Relaxed structures: Ba4P2ClBr

In Ba4P2ClBr, every Cl atom was replaced by F or I. Each began in the structure of Ba4P2ClBr, and the atoms and the lattice relaxed within its symmetry.

Ba4P2ClBr (P2/m), relaxed in r2SCAN+D4:
{"group": "P2/m", "cell": {"a": 8.088, "b": 4.67, "c": 8.142, "beta": 109.33}, "sites": [["Ba", "2m", 0.263, 0, 0.7821], ["Ba", "2n", 0.2421, 0.5, 0.2197], ["Br", "1f", 0, 0.5, 0.5], ["Cl", "1g", 0.5, 0, 0.5], ["P", "1a", 0, 0, 0], ["P", "1e", 0.5, 0.5, 0]]}

Ba4P2FBr (P2/m), unstable to distortion according to a learned potential, relaxed in PBEsol:
{"group": "P2/m", "cell": {"a": 7.674, "b": 4.575, "c": 7.907, "beta": 109.46}, "sites": [["Ba", "2m", 0.2341, 0, 0.7298], ["Ba", "2n", 0.2333, 0.5, 0.2504], ["Br", "1e", 0.5, 0.5, 0], ["F", "1g", 0.5, 0, 0.5], ["P", "1a", 0, 0, 0], ["P", "1f", 0, 0.5, 0.5]]}

Ba4P2FBr (P2/m), unstable to distortion according to a learned potential, relaxed in r2SCAN+D4:
{"group": "P2/m", "cell": {"a": 7.741, "b": 4.637, "c": 8.02, "beta": 109.76}, "sites": [["Ba", "2m", 0.2323, 0, 0.7309], ["Ba", "2n", 0.2337, 0.5, 0.2515], ["Br", "1e", 0.5, 0.5, 0], ["F", "1g", 0.5, 0, 0.5], ["P", "1a", 0, 0, 0], ["P", "1f", 0, 0.5, 0.5]]}

Ba4P2IBr (P2/m), relaxed in PBEsol:
{"group": "P2/m", "cell": {"a": 8.061, "b": 4.654, "c": 8.423, "beta": 108.61}, "sites": [["Ba", "2m", 0.2604, 0, 0.7911], ["Ba", "2n", 0.2322, 0.5, 0.2062], ["Br", "1f", 0, 0.5, 0.5], ["I", "1g", 0.5, 0, 0.5], ["P", "1a", 0, 0, 0], ["P", "1e", 0.5, 0.5, 0]]}

Ba4P2IBr (P2/m), relaxed in r2SCAN+D4:
{"group": "P2/m", "cell": {"a": 8.169, "b": 4.717, "c": 8.524, "beta": 108.66}, "sites": [["Ba", "2m", 0.2609, 0, 0.7923], ["Ba", "2n", 0.2319, 0.5, 0.2048], ["Br", "1f", 0, 0.5, 0.5], ["I", "1g", 0.5, 0, 0.5], ["P", "1a", 0, 0, 0], ["P", "1e", 0.5, 0.5, 0]]}
